Relaxed structures: GaP/GaAs on GaAs0.25P0.75(110)

Each layer is strained to the substrate's lattice, and an alloy is one quasirandom cell.

Bulk GaP, strained in its (110) plane (GaP), relaxed in r2SCAN+rVV10:
{"group": "Imm2", "cell": {"a": 3.825, "b": 3.881, "c": 5.489}, "sites": [["Ga", "2a", 0, 0, 0.2509], ["P", "2b", 0, 0.5, 0.4991]]}

A superlattice of the two layers (8 As, 16 Ga and 8 P atoms), relaxed in r2SCAN:
32
Lattice="3.8813 0 0 0 5.489 0 0 0 31.5665" pbc="T T T"
P 1.941 4.111 0.957
Ga 0 5.453 0.977
P 0 1.364 2.871
Ga 1.941 2.72 2.861
P 1.941 4.109 4.773
Ga 0 5.471 4.781
P 0 1.366 6.693
Ga 1.941 2.729 6.688
P 1.941 4.111 8.602
Ga 0 5.474 8.606
P 0 1.365 10.522
Ga 1.941 2.728 10.514
P 1.941 4.11 12.426
Ga 0 5.466 12.435
P 0 1.367 14.341
Ga 1.941 2.709 14.32
Ga 0 0.049 16.291
As 1.941 4.109 16.314
As 0 1.365 18.341
Ga 1.941 2.784 18.352
Ga 0 0.033 20.378
As 1.941 4.109 20.388
As 0 1.363 22.414
Ga 1.941 2.775 22.42
Ga 0 0.03 24.448
As 1.941 4.107 24.454
As 0 1.365 26.48
Ga 1.941 2.777 26.49
Ga 0 0.039 28.514
As 1.941 4.11 28.526
As 0 1.365 30.551
Ga 1.941 2.793 30.575
